Relaxed structures: Pnma GeSe(100) on F-43m CdTe(110)

5 cells of GeSe(100) on 3 of CdTe(110), with [001] along [1-10]; the film is strained by +3.5% and +1.0% in the plane and −0.9% along its normal. The learned potential PET-MAD placed the film on the substrate, for up to three pairs of terminations. DFT then relaxed up to 6 Å on each side of the interface, with the rest of the substrate held and the rest of the film rigid, and the same atoms of each slab alone.

The interface (30 Cd, 50 Ge, 50 Se and 30 Te atoms), relaxed in r2SCAN+rVV10:
160
Lattice="4.6152 0 0 0 19.5807 0 0 0 64" pbc="T T F"
Te 4.613 5.041 7.628
Te 4.613 11.568 7.628
Te 4.613 18.095 7.628
Cd 2.304 3.733 8.435
Cd 2.304 10.26 8.435
Cd 2.304 16.787 8.435
Cd 4.614 6.459 10.048
Cd 4.614 12.986 10.048
Cd 4.614 19.512 10.048
Te 2.305 1.579 10.177
Te 2.305 8.105 10.177
Te 2.305 14.632 10.177
Cd 2.308 3.264 12.439
Te 0 4.895 12.439
Cd 2.308 9.79 12.439
Te 0 11.422 12.439
Cd 2.308 16.317 12.439
Te 0 17.949 12.439
Cd 0 0 14.746
Te 2.308 1.632 14.746
Cd 0 6.527 14.746
Te 2.308 8.159 14.746
Cd 0 13.054 14.746
Te 2.308 14.686 14.746
Cd 2.308 3.264 17.054
Te 0 4.895 17.054
Cd 2.308 9.79 17.054
Te 0 11.422 17.054
Cd 2.308 16.317 17.054
Te 0 17.949 17.054
Cd 0 0 19.362
Te 2.308 1.632 19.362
Cd 0 6.527 19.362
Te 2.308 8.159 19.362
Cd 0 13.054 19.362
Te 2.308 14.686 19.362
Cd 2.308 3.264 21.669
Te 0 4.895 21.669
Cd 2.308 9.79 21.669
Te 0 11.422 21.669
Cd 2.308 16.317 21.669
Te 0 17.949 21.669
Cd 0 0 23.977
Te 2.308 1.632 23.977
Cd 0 6.527 23.977
Te 2.308 8.159 23.977
Cd 0 13.054 23.977
Te 2.308 14.686 23.977
Cd 2.331 3.214 26.324
Te 0.024 4.856 26.252
Cd 2.319 9.745 26.33
Te 0.007 11.392 26.26
Cd 2.287 16.268 26.344
Te 4.596 17.922 26.269
Cd 4.596 0.411 28.125
Cd 0.068 6.939 28.081
Cd 4.553 13.492 28.075
Te 2.289 1.806 28.741
Te 2.373 8.304 28.73
Te 2.245 14.848 28.761
Ge 2.205 5.33 31.883
Ge 2.179 13.163 31.943
Ge 2.199 17.071 31.887
Ge 2.144 1.423 31.994
Ge 2.142 9.261 31.967
Se 3.888 19.058 32.038
Se 3.881 3.359 32.097
Se 3.875 7.308 32.102
Se 3.881 11.205 32.066
Se 3.89 15.113 32.128
Se 1.58 5.334 34.327
Se 1.591 17.091 34.344
Se 1.571 9.255 34.443
Se 1.58 13.161 34.393
Se 1.575 1.415 34.464
Ge 4.499 19.037 34.536
Ge 4.496 3.38 34.578
Ge 4.5 7.289 34.581
Ge 4.488 11.209 34.559
Ge 4.514 15.133 34.596
Ge 3.415 1.427 37.317
Ge 3.415 5.343 37.317
Ge 3.415 9.259 37.317
Ge 3.415 13.175 37.317
Ge 3.415 17.092 37.317
Se 1.744 3.377 37.598
Se 1.744 7.293 37.598
Se 1.744 11.209 37.598
Se 1.744 15.125 37.598
Se 1.744 19.041 37.598
Se 4.053 1.416 39.789
Se 4.053 5.332 39.789
Se 4.053 9.248 39.789
Se 4.053 13.164 39.789
Se 4.053 17.08 39.789
Ge 1.109 3.381 40.072
Ge 1.109 7.297 40.072
Ge 1.109 11.213 40.072
Ge 1.109 15.129 40.072
Ge 1.109 19.045 40.072
Ge 2.233 1.407 42.719
Ge 2.233 5.323 42.719
Ge 2.233 9.239 42.719
Ge 2.233 13.155 42.719
Ge 2.233 17.072 42.719
Se 3.903 3.374 42.999
Se 3.903 7.29 42.999
Se 3.903 11.206 42.999
Se 3.903 15.122 42.999
Se 3.903 19.038 42.999
Se 1.592 1.415 45.19
Se 1.592 5.331 45.19
Se 1.592 9.247 45.19
Se 1.592 13.163 45.19
Se 1.592 17.079 45.19
Ge 4.538 3.364 45.472
Ge 4.538 7.28 45.472
Ge 4.538 11.196 45.472
Ge 4.538 15.112 45.472
Ge 4.538 19.028 45.472
Ge 3.415 1.427 48.121
Ge 3.415 5.343 48.121
Ge 3.415 9.259 48.121
Ge 3.415 13.175 48.121
Ge 3.415 17.092 48.121
Se 1.744 3.377 48.402
Se 1.744 7.293 48.402
Se 1.744 11.209 48.402
Se 1.744 15.125 48.402
Se 1.744 19.041 48.402
Se 4.053 1.416 50.594
Se 4.053 5.332 50.594
Se 4.053 9.248 50.594
Se 4.053 13.164 50.594
Se 4.053 17.08 50.594
Ge 1.109 3.381 50.877
Ge 1.109 7.297 50.877
Ge 1.109 11.213 50.877
Ge 1.109 15.129 50.877
Ge 1.109 19.045 50.877
Ge 2.224 1.419 53.647
Ge 2.224 5.335 53.647
Ge 2.224 9.251 53.647
Ge 2.224 13.168 53.647
Ge 2.224 17.084 53.647
Se 3.909 3.376 53.873
Se 3.909 7.292 53.873
Se 3.909 11.208 53.873
Se 3.909 15.124 53.873
Se 3.909 19.04 53.873
Se 1.592 1.416 56.1
Se 1.592 5.332 56.1
Se 1.592 9.248 56.1
Se 1.592 13.165 56.1
Se 1.592 17.081 56.1
Ge 4.513 3.374 56.32
Ge 4.513 7.29 56.32
Ge 4.513 11.206 56.32
Ge 4.513 15.122 56.32
Ge 4.513 19.038 56.32

The strained slab of Pnma GeSe(100) alone (50 Ge and 50 Se atoms), relaxed in r2SCAN+rVV10:
100
Lattice="4.6152 0 0 0 19.5807 0 0 0 38.4" pbc="T T F"
Ge 2.145 1.419 7.013
Ge 2.144 5.335 7.011
Ge 2.143 9.254 7.01
Ge 2.143 13.167 7.012
Ge 2.143 17.082 7.011
Se 3.834 3.377 7.211
Se 3.832 7.295 7.214
Se 3.834 11.21 7.212
Se 3.833 15.124 7.214
Se 3.833 19.04 7.213
Se 1.536 1.42 9.459
Se 1.535 5.339 9.457
Se 1.535 9.254 9.457
Se 1.535 13.169 9.458
Se 1.536 17.084 9.458
Ge 4.46 3.378 9.676
Ge 4.458 7.296 9.678
Ge 4.459 11.211 9.677
Ge 4.459 15.126 9.678
Ge 4.46 19.042 9.677
Ge 3.36 1.429 12.422
Ge 3.36 5.345 12.422
Ge 3.36 9.261 12.422
Ge 3.36 13.177 12.422
Ge 3.36 17.093 12.422
Se 1.688 3.378 12.703
Se 1.688 7.295 12.703
Se 1.688 11.211 12.703
Se 1.688 15.127 12.703
Se 1.688 19.043 12.703
Se 3.998 1.417 14.894
Se 3.998 5.333 14.894
Se 3.998 9.25 14.894
Se 3.998 13.166 14.894
Se 3.998 17.082 14.894
Ge 1.053 3.383 15.177
Ge 1.053 7.299 15.177
Ge 1.053 11.215 15.177
Ge 1.053 15.131 15.177
Ge 1.053 19.047 15.177
Ge 2.178 1.409 17.823
Ge 2.178 5.325 17.823
Ge 2.178 9.241 17.823
Ge 2.178 13.157 17.823
Ge 2.178 17.073 17.823
Se 3.847 3.376 18.104
Se 3.847 7.292 18.104
Se 3.847 11.208 18.104
Se 3.847 15.124 18.104
Se 3.847 19.04 18.104
Se 1.537 1.416 20.295
Se 1.537 5.332 20.295
Se 1.537 9.249 20.295
Se 1.537 13.165 20.295
Se 1.537 17.081 20.295
Ge 4.482 3.365 20.577
Ge 4.482 7.282 20.577
Ge 4.482 11.198 20.577
Ge 4.482 15.114 20.577
Ge 4.482 19.03 20.577
Ge 3.36 1.429 23.226
Ge 3.36 5.345 23.226
Ge 3.36 9.261 23.226
Ge 3.36 13.177 23.226
Ge 3.36 17.093 23.226
Se 1.688 3.378 23.507
Se 1.688 7.295 23.507
Se 1.688 11.211 23.507
Se 1.688 15.127 23.507
Se 1.688 19.043 23.507
Se 3.998 1.417 25.698
Se 3.998 5.333 25.698
Se 3.998 9.25 25.698
Se 3.998 13.166 25.698
Se 3.998 17.082 25.698
Ge 1.053 3.383 25.981
Ge 1.053 7.299 25.981
Ge 1.053 11.215 25.981
Ge 1.053 15.131 25.981
Ge 1.053 19.047 25.981
Ge 2.168 1.421 28.752
Ge 2.168 5.337 28.752
Ge 2.168 9.253 28.752
Ge 2.168 13.169 28.752
Ge 2.168 17.085 28.752
Se 3.853 3.377 28.977
Se 3.853 7.294 28.977
Se 3.853 11.21 28.977
Se 3.853 15.126 28.977
Se 3.853 19.042 28.977
Se 1.536 1.418 31.205
Se 1.536 5.334 31.205
Se 1.536 9.25 31.205
Se 1.536 13.166 31.205
Se 1.536 17.082 31.205
Ge 4.457 3.375 31.424
Ge 4.457 7.292 31.424
Ge 4.457 11.208 31.424
Ge 4.457 15.124 31.424
Ge 4.457 19.04 31.424
